Relaxed structures from a DFT study of an adatom of I on free-standing monolayer 2H-WSe2

They can include metastable forms and reference structures, such as a clean host or a free molecule. Learned potentials proposed many of the starting structures, and made any amorphous part.

A slab (ISe72W36, charge -1), relaxed in HSE06:
109
Lattice="19.7233 0 0 -9.8616 17.0809 0 0 0 19" pbc="T T F"
Se 0 1.887 6.335
Se 3.283 1.897 6.325
Se 6.573 1.896 6.324
Se 9.862 1.896 6.324
Se 13.151 1.896 6.324
Se 16.441 1.897 6.325
Se -1.641 4.741 6.329
Se 1.641 4.741 6.329
Se 4.928 4.745 6.325
Se 8.217 4.745 6.324
Se 11.507 4.745 6.324
Se 14.795 4.745 6.325
Se -3.286 7.592 6.328
Se 0 7.591 6.33
Se 3.286 7.592 6.328
Se 6.573 7.593 6.325
Se 9.862 7.593 6.324
Se 13.151 7.593 6.325
Se -4.932 10.442 6.329
Se -1.644 10.438 6.33
Se 1.644 10.438 6.33
Se 4.932 10.442 6.329
Se 8.217 10.442 6.324
Se 11.507 10.442 6.324
Se -6.584 13.29 6.335
Se -3.291 13.284 6.329
Se 0 13.284 6.328
Se 3.291 13.284 6.329
Se 6.584 13.29 6.335
Se 9.862 13.295 6.329
Se -8.227 16.126 6.329
Se -4.934 16.128 6.325
Se -1.645 16.129 6.325
Se 1.645 16.129 6.325
Se 4.934 16.128 6.325
Se 8.227 16.127 6.329
W 6.573 -0.001 7.984
W 9.862 -0.002 7.985
W 13.151 -0.001 7.984
W -1.643 2.844 7.99
W 1.643 2.843 7.99
W 4.929 2.845 7.984
W 8.217 2.846 7.984
W 11.506 2.846 7.984
W 14.794 2.845 7.984
W -3.286 5.693 7.988
W 0 5.693 7.99
W 3.286 5.693 7.988
W 6.573 5.694 7.985
W 9.862 5.694 7.984
W 13.15 5.694 7.985
W -4.93 8.542 7.988
W -1.643 8.54 7.99
W 1.643 8.54 7.99
W 4.931 8.542 7.988
W 8.218 8.542 7.984
W 11.505 8.542 7.984
W -6.577 11.389 7.99
W -3.288 11.387 7.99
W 0 11.387 7.99
W 3.288 11.387 7.99
W 6.577 11.389 7.99
W 9.862 11.394 7.98
W -4.934 14.235 7.99
W -1.645 14.233 7.988
W 1.645 14.233 7.988
W 4.934 14.235 7.99
W 8.227 14.239 8.004
W 11.496 14.239 8.003
W -6.581 17.077 7.98
W 6.581 17.077 7.98
W 9.862 17.07 8.003
Se 3.286 1.89 9.648
Se 6.573 1.897 9.644
Se 9.862 1.898 9.645
Se 13.151 1.897 9.644
Se 16.437 1.89 9.647
Se 4.931 4.742 9.647
Se 8.218 4.744 9.645
Se 11.505 4.744 9.645
Se 14.793 4.742 9.647
Se -3.288 7.591 9.649
Se 3.288 7.591 9.649
Se 6.576 7.593 9.647
Se 9.862 7.593 9.644
Se 13.147 7.593 9.647
Se 8.224 10.442 9.647
Se 11.5 10.442 9.647
Se 0 13.286 9.649
Se -4.937 16.134 9.647
Se -1.646 16.133 9.647
Se 1.646 16.133 9.647
Se 4.938 16.134 9.647
Se 0 1.892 9.658
Se -1.644 4.741 9.651
Se 1.644 4.741 9.651
Se 0 7.59 9.651
Se -4.934 10.44 9.651
Se -1.644 10.438 9.651
Se 1.644 10.438 9.651
Se 4.934 10.44 9.651
Se -6.579 13.287 9.658
Se -3.29 13.287 9.651
Se 3.29 13.287 9.651
Se 6.579 13.287 9.658
Se 9.862 13.286 9.674
Se -8.219 16.131 9.675
Se 8.219 16.131 9.675
I 9.861 15.183 12.676

A slab (ISe72W36, charge +1, net moment 2 μB), relaxed in HSE06:
109
Lattice="19.7233 0 0 -9.8616 17.0809 0 0 0 19" pbc="T T F"
Se 0.002 1.899 6.352
Se 3.287 1.898 6.352
Se 6.574 1.899 6.355
Se 9.865 1.897 6.354
Se 13.148 1.896 6.354
Se 16.436 1.899 6.355
Se -1.645 4.744 6.354
Se 1.643 4.746 6.356
Se 4.933 4.744 6.353
Se 8.217 4.743 6.353
Se 11.505 4.746 6.353
Se 14.795 4.744 6.354
Se -3.288 7.594 6.354
Se 0.002 7.591 6.354
Se 3.285 7.589 6.354
Se 6.573 7.593 6.354
Se 9.864 7.59 6.353
Se 13.147 7.589 6.354
Se -4.928 10.437 6.354
Se -1.645 10.437 6.355
Se 1.643 10.44 6.354
Se 4.932 10.437 6.354
Se 8.215 10.435 6.354
Se 11.504 10.44 6.355
Se -6.575 13.281 6.352
Se -3.289 13.287 6.356
Se 0.002 13.284 6.355
Se 3.285 13.283 6.355
Se 6.574 13.287 6.356
Se 9.862 13.282 6.352
Se -8.219 16.133 6.36
Se -4.926 16.13 6.352
Se -1.644 16.13 6.354
Se 1.643 16.133 6.354
Se 4.933 16.13 6.354
Se 8.214 16.129 6.353
W 3.3 0.004 8.017
W 6.577 0.001 8.017
W 9.859 -0.001 8.017
W 16.436 0.001 8.017
W 19.71 0.005 8.017
W -1.64 2.846 8.017
W 1.645 2.847 8.018
W 4.928 2.847 8.016
W 8.221 2.844 8.016
W 11.507 2.849 8.016
W 14.79 2.846 8.017
W -3.286 5.697 8.017
W -0.003 5.693 8.017
W 3.29 5.691 8.017
W 6.576 5.696 8.016
W 9.859 5.692 8.016
W 13.151 5.691 8.016
W -1.642 8.538 8.017
W 1.644 8.543 8.017
W 4.928 8.539 8.017
W 8.22 8.537 8.016
W 11.506 8.542 8.016
W 14.79 8.539 8.017
W -6.571 11.384 8.017
W -3.287 11.389 8.018
W -0.003 11.386 8.017
W 3.289 11.384 8.017
W 6.575 11.388 8.017
W 9.857 11.385 8.017
W -4.936 14.234 8.018
W -1.641 14.232 8.018
W 1.644 14.237 8.017
W 4.927 14.233 8.017
W 8.221 14.232 8.018
W 11.506 14.223 8.017
W 3.289 17.078 8.017
Se -8.218 16.133 9.646
Se 0 1.901 9.683
Se 3.289 1.9 9.683
Se 6.575 1.9 9.679
Se 9.865 1.897 9.679
Se 13.148 1.896 9.679
Se 16.435 1.9 9.679
Se -1.646 4.744 9.68
Se 1.643 4.747 9.68
Se 4.934 4.745 9.68
Se 8.217 4.743 9.679
Se 11.505 4.746 9.679
Se 14.795 4.744 9.679
Se -3.288 7.593 9.68
Se 0.002 7.591 9.68
Se 3.286 7.589 9.68
Se 6.574 7.593 9.679
Se 9.864 7.59 9.679
Se 13.147 7.589 9.679
Se -4.928 10.436 9.68
Se -1.645 10.436 9.68
Se 1.643 10.44 9.68
Se 4.932 10.437 9.68
Se 8.215 10.434 9.68
Se 11.504 10.439 9.679
Se -6.574 13.279 9.683
Se -3.288 13.287 9.68
Se 0.002 13.284 9.68
Se 3.285 13.283 9.68
Se 6.573 13.286 9.68
Se 9.861 13.28 9.683
Se -4.924 16.131 9.683
Se -1.644 16.13 9.68
Se 1.643 16.134 9.68
Se 4.932 16.131 9.68
Se 8.212 16.129 9.683
I -8.21 16.191 12.648

A slab (ISe72W36, net moment 1 μB), relaxed in HSE06:
109
Lattice="19.7233 0 0 -9.8616 17.0809 0 0 0 19" pbc="T T F"
Se 6.575 1.915 6.349
Se 9.862 1.915 6.349
Se 13.149 1.915 6.349
Se 4.931 4.762 6.35
Se 8.219 4.762 6.349
Se 11.506 4.762 6.35
Se -1.643 16.149 6.349
Se 1.644 16.149 6.349
Se 0 1.914 6.352
Se 3.288 1.916 6.35
Se 16.436 1.916 6.35
Se -1.643 4.762 6.35
Se 1.644 4.762 6.35
Se 14.793 4.762 6.35
Se -3.287 7.609 6.35
Se 0 7.609 6.351
Se 3.288 7.609 6.35
Se 6.574 7.608 6.35
Se 9.862 7.609 6.352
Se 13.15 7.608 6.35
Se -4.931 10.456 6.353
Se -1.643 10.455 6.35
Se 1.644 10.455 6.35
Se 4.932 10.456 6.353
Se 8.217 10.454 6.351
Se 11.507 10.454 6.351
Se -6.572 13.302 6.351
Se -3.286 13.302 6.35
Se 0 13.302 6.35
Se 3.287 13.302 6.35
Se 6.573 13.302 6.351
Se 9.862 13.302 6.361
Se -4.931 16.149 6.352
Se 4.932 16.149 6.352
Se -8.217 16.151 6.35
Se 8.218 16.151 6.351
W 0 0.016 8.014
W 3.287 0.02 8.013
W 6.575 0.017 8.011
W 9.862 0.017 8.011
W 13.149 0.017 8.011
W 16.437 0.019 8.013
W -1.644 2.865 8.012
W 1.645 2.865 8.012
W 4.932 2.864 8.011
W 8.218 2.864 8.011
W 11.506 2.864 8.011
W 14.793 2.864 8.011
W -3.287 5.711 8.012
W 0 5.711 8.012
W 3.287 5.711 8.012
W 6.575 5.71 8.011
W 9.862 5.71 8.011
W 13.149 5.71 8.011
W -4.93 8.557 8.012
W -1.643 8.558 8.012
W 1.644 8.558 8.012
W 4.931 8.557 8.012
W 8.216 8.557 8.013
W 11.508 8.557 8.013
W -6.575 11.405 8.015
W -3.286 11.405 8.012
W 0 11.404 8.012
W 3.287 11.405 8.012
W 6.576 11.405 8.015
W 9.862 11.391 8.016
W -4.929 14.249 8.013
W 4.93 14.249 8.013
W -8.206 14.258 8.015
W -1.643 14.251 8.011
W 1.644 14.251 8.011
W 8.207 14.258 8.016
Se 9.862 13.302 9.64
Se 0 1.916 9.674
Se 3.289 1.917 9.674
Se 6.575 1.915 9.673
Se 9.862 1.915 9.672
Se 13.149 1.915 9.673
Se 16.435 1.917 9.674
Se -1.643 4.762 9.674
Se 1.644 4.762 9.674
Se 4.931 4.762 9.673
Se 8.219 4.761 9.673
Se 11.506 4.761 9.673
Se 14.793 4.762 9.673
Se -3.286 7.608 9.674
Se 0 7.609 9.673
Se 3.287 7.608 9.674
Se 6.573 7.607 9.674
Se 9.862 7.607 9.673
Se 13.151 7.607 9.674
Se 8.214 10.45 9.679
Se 11.51 10.45 9.679
Se -4.929 10.455 9.674
Se -1.643 10.455 9.674
Se 1.644 10.455 9.674
Se 4.93 10.455 9.674
Se -6.567 13.302 9.679
Se -3.284 13.302 9.674
Se 0 13.302 9.673
Se 3.285 13.302 9.674
Se 6.568 13.302 9.679
Se -4.929 16.15 9.673
Se -1.643 16.149 9.673
Se 1.644 16.149 9.673
Se 4.93 16.15 9.673
Se -8.215 16.155 9.678
Se 8.216 16.155 9.678
I 9.836 13.316 12.651

A slab (ISe72W36, net moment 1 μB), relaxed in HSE06:
109
Lattice="19.7233 0 0 -9.8616 17.0809 0 0 0 19" pbc="T T F"
Se -0.001 1.9 6.346
Se 3.288 1.9 6.346
Se 6.574 1.897 6.347
Se 9.861 1.898 6.345
Se 13.149 1.898 6.344
Se 16.437 1.898 6.346
Se -1.644 4.746 6.345
Se 1.643 4.744 6.348
Se 4.931 4.746 6.345
Se 8.218 4.745 6.345
Se 11.505 4.745 6.345
Se 14.792 4.745 6.345
Se -3.287 7.592 6.345
Se 0 7.592 6.345
Se 3.287 7.592 6.345
Se 6.574 7.592 6.345
Se 9.862 7.592 6.345
Se 13.149 7.592 6.345
Se -4.93 10.438 6.346
Se -1.644 10.439 6.346
Se 1.643 10.438 6.346
Se 4.931 10.438 6.345
Se 8.217 10.438 6.345
Se 11.505 10.439 6.347
Se -6.573 13.284 6.347
Se -3.288 13.286 6.348
Se 0 13.285 6.346
Se 3.287 13.285 6.345
Se 6.575 13.286 6.347
Se 9.86 13.284 6.346
Se -4.929 16.132 6.347
Se -1.643 16.132 6.346
Se 1.644 16.132 6.345
Se 4.93 16.132 6.345
Se 8.216 16.132 6.345
Se -8.218 16.132 6.356
W 3.299 0.007 8.011
W 6.576 -0.001 8.009
W 9.862 0.001 8.007
W 13.149 0.001 8.006
W 16.434 -0.002 8.008
W 19.711 0.007 8.011
W -1.643 2.849 8.008
W 1.643 2.846 8.01
W 4.93 2.849 8.008
W 8.218 2.847 8.007
W 11.505 2.847 8.006
W 14.792 2.847 8.006
W -3.288 5.694 8.006
W -0.001 5.694 8.007
W 3.288 5.694 8.007
W 6.575 5.694 8.006
W 9.862 5.694 8.006
W 13.149 5.694 8.006
W -4.931 8.54 8.007
W -1.644 8.541 8.007
W 1.643 8.54 8.007
W 4.931 8.541 8.007
W 8.218 8.54 8.006
W 11.505 8.54 8.007
W -6.572 11.387 8.009
W -3.287 11.386 8.008
W 0 11.387 8.007
W 3.287 11.387 8.007
W 6.574 11.386 8.007
W 9.859 11.387 8.008
W -4.932 14.235 8.011
W -1.643 14.235 8.008
W 1.644 14.234 8.007
W 4.93 14.235 8.007
W 8.219 14.235 8.01
W 11.504 14.22 8.011
Se -8.218 16.132 9.636
Se -0.003 1.904 9.674
Se 3.29 1.905 9.674
Se 6.575 1.899 9.669
Se 9.862 1.898 9.668
Se 13.149 1.898 9.668
Se 16.435 1.898 9.668
Se -1.645 4.747 9.669
Se 1.643 4.746 9.669
Se 4.932 4.747 9.669
Se 8.219 4.745 9.668
Se 11.505 4.745 9.667
Se 14.792 4.745 9.668
Se -3.287 7.591 9.668
Se 0 7.592 9.669
Se 3.287 7.592 9.669
Se 6.575 7.592 9.668
Se 9.862 7.591 9.668
Se 13.149 7.591 9.668
Se -4.93 10.436 9.67
Se -1.643 10.438 9.669
Se 1.644 10.438 9.668
Se 4.93 10.438 9.669
Se 8.216 10.436 9.669
Se 11.505 10.437 9.669
Se -6.571 13.279 9.674
Se -3.286 13.285 9.67
Se 0.001 13.285 9.669
Se 3.287 13.285 9.669
Se 6.573 13.285 9.669
Se 9.857 13.279 9.674
Se -4.924 16.132 9.674
Se -1.641 16.132 9.67
Se 1.644 16.132 9.668
Se 4.929 16.132 9.669
Se 8.211 16.132 9.674
I -8.194 16.108 12.656

A slab (ISe72W36, charge -1), relaxed in HSE06:
109
Lattice="19.7233 0 0 -9.8616 17.0809 0 0 0 19" pbc="T T F"
Se -0.01 1.886 6.281
Se 3.272 1.882 6.277
Se 6.554 1.885 6.281
Se 9.844 1.888 6.279
Se 13.134 1.888 6.28
Se 16.423 1.888 6.279
Se -1.657 4.735 6.279
Se 1.63 4.731 6.279
Se 4.914 4.731 6.28
Se 8.201 4.735 6.279
Se 11.489 4.735 6.28
Se 14.778 4.735 6.28
Se -3.302 7.583 6.28
Se -0.014 7.582 6.28
Se 3.272 7.581 6.279
Se 6.558 7.582 6.279
Se 9.846 7.583 6.28
Se 13.134 7.584 6.28
Se -4.946 10.432 6.28
Se -1.659 10.431 6.28
Se 1.628 10.43 6.28
Se 4.916 10.43 6.28
Se 8.203 10.431 6.28
Se 11.49 10.432 6.279
Se -6.589 13.283 6.282
Se -3.306 13.281 6.281
Se -0.016 13.277 6.28
Se 3.272 13.277 6.28
Se 6.561 13.278 6.279
Se 9.85 13.28 6.281
Se -8.227 16.127 6.277
Se -4.953 16.127 6.279
Se -1.664 16.124 6.281
Se 1.627 16.123 6.28
Se 4.917 16.123 6.281
Se 8.208 16.125 6.281
W 1.636 2.833 7.94
W 4.908 2.832 7.94
W 8.2 2.836 7.939
W 11.489 2.837 7.94
W 14.779 2.837 7.94
W 18.066 2.837 7.938
W -0.013 5.683 7.94
W 3.271 5.683 7.939
W 6.558 5.684 7.939
W 9.845 5.684 7.939
W 13.133 5.685 7.94
W 16.422 5.685 7.94
W -1.658 8.532 7.94
W 1.629 8.532 7.94
W 4.915 8.531 7.94
W 8.202 8.532 7.94
W 11.49 8.534 7.94
W 14.778 8.533 7.94
W -3.303 11.381 7.941
W -0.015 11.379 7.941
W 3.272 11.378 7.941
W 6.559 11.38 7.94
W 9.848 11.381 7.94
W 13.133 11.381 7.939
W -4.947 14.235 7.942
W -1.66 14.226 7.941
W 1.628 14.225 7.941
W 4.917 14.225 7.941
W 8.203 14.226 7.941
W 11.491 14.235 7.942
W -3.312 17.069 7.942
W -0.017 17.071 7.941
W 3.272 17.071 7.941
W 6.562 17.072 7.941
W 9.855 17.069 7.941
W -6.591 17.073 7.953
Se -0.01 1.887 9.604
Se 3.272 1.881 9.623
Se 6.553 1.887 9.605
Se 9.842 1.889 9.601
Se 13.134 1.889 9.601
Se 16.425 1.889 9.602
Se -1.656 4.733 9.6
Se 1.631 4.73 9.602
Se 4.912 4.73 9.601
Se 8.2 4.733 9.6
Se 11.489 4.735 9.6
Se 14.778 4.735 9.6
Se -3.302 7.583 9.601
Se -0.014 7.581 9.601
Se 3.272 7.58 9.601
Se 6.558 7.581 9.601
Se 9.846 7.583 9.6
Se 13.134 7.584 9.6
Se -4.947 10.433 9.601
Se -1.66 10.431 9.601
Se 1.628 10.429 9.602
Se 4.916 10.429 9.601
Se 8.204 10.431 9.601
Se 11.491 10.433 9.601
Se -6.59 13.282 9.605
Se -3.306 13.282 9.604
Se -0.017 13.277 9.602
Se 3.272 13.277 9.602
Se 6.561 13.278 9.602
Se 9.85 13.282 9.603
Se -8.225 16.128 9.624
Se -4.955 16.128 9.624
Se -1.665 16.124 9.603
Se 1.626 16.123 9.602
Se 4.918 16.123 9.602
Se 8.21 16.124 9.603
I -6.563 17.07 12.723

A slab (ISe72W36, charge +1), relaxed in rev-vdW-DF2:
109
Lattice="19.8263 0 0 -9.9132 17.1701 0 0 0 19" pbc="T T F"
Se -0.005 1.919 6.583
Se 3.309 1.919 6.583
Se 6.609 1.908 6.588
Se 9.914 1.909 6.578
Se 13.217 1.909 6.578
Se 16.521 1.908 6.588
Se -1.655 4.774 6.581
Se 1.652 4.769 6.59
Se 4.959 4.775 6.581
Se 8.262 4.77 6.578
Se 11.565 4.77 6.577
Se 14.868 4.77 6.578
Se -3.305 7.631 6.58
Se 0 7.632 6.58
Se 3.304 7.632 6.58
Se 6.609 7.631 6.58
Se 9.914 7.63 6.578
Se 13.217 7.63 6.578
Se -4.954 10.488 6.582
Se -1.652 10.493 6.58
Se 1.652 10.493 6.581
Se 4.956 10.493 6.58
Se 8.258 10.488 6.582
Se 11.565 10.492 6.588
Se -6.602 13.345 6.583
Se 9.906 13.345 6.583
Se -3.306 13.355 6.59
Se 0 13.355 6.58
Se 3.304 13.355 6.58
Se 6.61 13.355 6.59
Se -8.261 16.216 6.629
Se -4.944 16.215 6.583
Se -1.647 16.216 6.581
Se 1.652 16.217 6.58
Se 4.951 16.216 6.582
Se 8.248 16.215 6.583
W 3.359 0.032 8.279
W 9.916 0.003 8.262
W 13.215 0.003 8.262
W 19.771 0.032 8.279
W -1.654 2.875 8.269
W 1.652 2.859 8.273
W 4.958 2.875 8.269
W 8.265 2.864 8.263
W 11.565 2.862 8.26
W 14.865 2.864 8.263
W -0.004 5.727 8.265
W 3.308 5.727 8.265
W 6.613 5.724 8.262
W 9.913 5.723 8.26
W 13.217 5.723 8.26
W 16.518 5.724 8.262
W -1.652 8.585 8.262
W 1.652 8.585 8.262
W 4.957 8.585 8.262
W 8.262 8.581 8.262
W 11.565 8.58 8.263
W 14.868 8.581 8.262
W -6.599 11.439 8.269
W -3.304 11.442 8.266
W -0.001 11.447 8.262
W 3.305 11.447 8.262
W 6.608 11.442 8.266
W 9.903 11.439 8.269
W 11.565 14.245 8.279
W -4.959 14.31 8.274
W -1.648 14.311 8.266
W 1.652 14.309 8.262
W 4.952 14.311 8.266
W 8.263 14.31 8.274
W -3.293 17.166 8.269
W 6.597 17.166 8.269
Se -8.261 16.217 9.797
Se 6.617 1.913 9.946
Se 9.917 1.91 9.945
Se 13.214 1.91 9.945
Se 16.513 1.913 9.946
Se -1.659 4.783 9.949
Se 1.652 4.779 9.948
Se 4.963 4.783 9.949
Se 8.264 4.772 9.945
Se 11.565 4.77 9.942
Se 14.866 4.772 9.945
Se -3.305 7.631 9.944
Se 0 7.635 9.946
Se 3.304 7.635 9.946
Se 6.609 7.631 9.944
Se 9.913 7.627 9.945
Se 13.217 7.627 9.945
Se -4.948 10.481 9.95
Se -1.649 10.491 9.946
Se 1.652 10.493 9.944
Se 4.953 10.491 9.946
Se 8.252 10.481 9.95
Se 11.565 10.483 9.947
Se 6.6 13.35 9.948
Se -3.296 13.35 9.948
Se 0.003 13.353 9.946
Se 3.301 13.353 9.946
Se -1.638 16.215 9.95
Se 1.652 16.217 9.944
Se 4.942 16.215 9.95
Se -0.014 1.936 9.959
Se 3.318 1.936 9.959
Se -6.592 13.329 9.96
Se 9.896 13.329 9.96
Se -4.926 16.214 9.959
Se 8.23 16.214 9.96
I -8.261 16.218 12.423

A slab (ISe72W36, net moment 1 μB), relaxed in rev-vdW-DF2:
109
Lattice="19.8263 0 0 -9.9132 17.1701 0 0 0 19" pbc="T T F"
Se -0.001 1.913 6.355
Se 3.305 1.912 6.355
Se 6.609 1.908 6.361
Se 9.913 1.908 6.36
Se 13.217 1.908 6.36
Se 16.522 1.908 6.36
Se -1.653 4.772 6.359
Se 1.652 4.77 6.362
Se 4.957 4.772 6.36
Se 8.261 4.769 6.36
Se 11.565 4.769 6.36
Se 14.869 4.77 6.36
Se -3.304 7.631 6.361
Se 0 7.632 6.361
Se 3.304 7.632 6.361
Se 6.608 7.631 6.361
Se 9.913 7.631 6.36
Se 13.217 7.631 6.36
Se -4.955 10.491 6.36
Se -1.652 10.493 6.361
Se 1.652 10.493 6.361
Se 4.956 10.493 6.361
Se 8.259 10.491 6.36
Se 11.565 10.493 6.361
Se -6.605 13.351 6.355
Se -3.304 13.354 6.362
Se 0 13.354 6.361
Se 3.304 13.354 6.361
Se 6.608 13.354 6.362
Se 9.91 13.351 6.355
Se -8.261 16.216 6.358
Se -4.952 16.215 6.355
Se -1.65 16.215 6.36
Se 1.652 16.216 6.36
Se 4.954 16.215 6.359
Se 8.256 16.215 6.355
W 3.318 0.008 8.036
W 9.913 0 8.041
W 13.217 0 8.041
W 19.812 0.008 8.036
W -1.651 2.864 8.04
W 1.652 2.859 8.041
W 4.956 2.865 8.04
W 8.261 2.862 8.041
W 11.565 2.861 8.041
W 14.869 2.862 8.041
W -3.305 5.723 8.041
W -0.001 5.724 8.042
W 3.305 5.724 8.042
W 6.609 5.723 8.041
W 9.913 5.723 8.041
W 13.218 5.723 8.041
W -4.957 8.585 8.041
W -1.652 8.585 8.042
W 1.652 8.585 8.042
W 4.956 8.585 8.042
W 8.261 8.585 8.041
W 11.565 8.585 8.041
W -6.606 11.446 8.04
W -3.305 11.446 8.042
W 0 11.447 8.042
W 3.304 11.447 8.042
W 6.609 11.446 8.042
W 9.91 11.446 8.04
W -4.959 14.309 8.041
W -1.651 14.309 8.042
W 1.652 14.308 8.042
W 4.956 14.309 8.042
W 8.263 14.31 8.041
W 11.565 14.293 8.036
W -3.303 17.168 8.04
W 6.607 17.168 8.04
Se -0.002 1.911 9.724
Se 3.306 1.911 9.724
Se 6.608 1.908 9.721
Se 9.913 1.908 9.723
Se 13.217 1.908 9.722
Se 16.522 1.907 9.721
Se -1.653 4.771 9.723
Se 1.652 4.769 9.722
Se 4.957 4.771 9.723
Se 8.261 4.769 9.723
Se 11.565 4.769 9.722
Se 14.869 4.769 9.722
Se -3.305 7.631 9.723
Se 0 7.631 9.724
Se 3.304 7.631 9.724
Se 6.609 7.631 9.723
Se 9.913 7.631 9.723
Se 13.217 7.631 9.723
Se -4.956 10.492 9.723
Se -1.652 10.493 9.724
Se 1.652 10.493 9.723
Se 4.957 10.493 9.724
Se 8.26 10.492 9.723
Se 11.565 10.493 9.721
Se -6.607 13.351 9.725
Se -3.305 13.355 9.722
Se 0 13.354 9.724
Se 3.304 13.354 9.723
Se 6.609 13.355 9.722
Se 9.911 13.351 9.725
Se -8.262 16.216 9.665
Se -4.952 16.216 9.724
Se -1.651 16.216 9.723
Se 1.652 16.216 9.723
Se 4.955 16.216 9.723
Se 8.257 16.216 9.724
I -8.257 16.217 12.645

A slab (ISe72W36, charge -1), relaxed in rev-vdW-DF2:
109
Lattice="19.8263 0 0 -9.9132 17.1701 0 0 0 19" pbc="T T F"
Se 3.3 1.908 6.35
Se 16.526 1.908 6.35
Se 8.259 10.496 6.35
Se 11.567 10.496 6.35
Se -4.959 16.213 6.35
Se 4.958 16.212 6.35
Se 0 1.898 6.359
Se 6.607 1.907 6.351
Se 9.913 1.906 6.352
Se 13.219 1.907 6.351
Se -1.65 4.767 6.356
Se 1.65 4.767 6.356
Se 4.954 4.77 6.352
Se 8.26 4.77 6.352
Se 11.567 4.77 6.352
Se 14.872 4.77 6.352
Se -3.303 7.632 6.356
Se 0 7.631 6.357
Se 3.303 7.632 6.356
Se 6.607 7.633 6.353
Se 9.913 7.633 6.351
Se 13.22 7.633 6.352
Se -4.958 10.496 6.356
Se -1.652 10.493 6.357
Se 1.652 10.493 6.357
Se 4.957 10.496 6.356
Se -6.618 13.359 6.359
Se -3.308 13.354 6.356
Se 0 13.353 6.356
Se 3.308 13.354 6.356
Se 6.617 13.359 6.36
Se 9.913 13.364 6.351
Se -8.269 16.211 6.351
Se -1.653 16.213 6.353
Se 1.653 16.213 6.353
Se 8.269 16.211 6.351
W -1.651 2.858 8.036
W 1.651 2.858 8.036
W 4.954 2.861 8.03
W 8.26 2.861 8.031
W 11.566 2.861 8.031
W 14.872 2.861 8.03
W -3.303 5.723 8.035
W 0 5.723 8.037
W 3.303 5.723 8.035
W 6.607 5.724 8.032
W 9.913 5.724 8.031
W 13.219 5.724 8.032
W -4.956 8.587 8.035
W -1.652 8.585 8.037
W 1.652 8.585 8.037
W 4.956 8.587 8.035
W 8.26 8.587 8.03
W 11.566 8.587 8.03
W -6.611 11.449 8.036
W -3.305 11.447 8.037
W 0 11.446 8.037
W 3.305 11.447 8.037
W 6.611 11.449 8.036
W 9.913 11.454 8.023
W -4.96 14.309 8.036
W -1.653 14.307 8.035
W 1.653 14.307 8.035
W 4.96 14.309 8.036
W 8.271 14.315 8.046
W 11.555 14.314 8.045
W -6.615 17.166 8.023
W -3.306 17.168 8.03
W 0 17.168 8.032
W 3.306 17.168 8.031
W 6.615 17.166 8.023
W 9.913 17.158 8.046
Se 0 1.9 9.723
Se 3.303 1.899 9.712
Se 6.606 1.906 9.71
Se 9.913 1.908 9.712
Se 13.22 1.906 9.711
Se 16.524 1.899 9.713
Se -1.652 4.765 9.717
Se 1.652 4.765 9.717
Se 4.956 4.767 9.713
Se 8.261 4.769 9.711
Se 11.565 4.769 9.711
Se 14.87 4.767 9.713
Se -3.306 7.63 9.716
Se 0 7.63 9.718
Se 3.305 7.63 9.716
Se 6.611 7.633 9.713
Se 9.913 7.634 9.711
Se 13.216 7.633 9.713
Se -4.96 10.495 9.717
Se -1.653 10.493 9.718
Se 1.653 10.493 9.718
Se 4.96 10.495 9.717
Se 8.267 10.498 9.713
Se 11.559 10.498 9.713
Se -6.616 13.358 9.723
Se -3.308 13.356 9.717
Se 0 13.356 9.716
Se 3.308 13.356 9.717
Se 6.616 13.358 9.723
Se 9.913 13.356 9.738
Se -8.263 16.215 9.738
Se -4.965 16.219 9.713
Se -1.655 16.217 9.713
Se 1.655 16.217 9.713
Se 4.965 16.219 9.713
Se 8.263 16.215 9.738
I 9.911 15.266 12.65
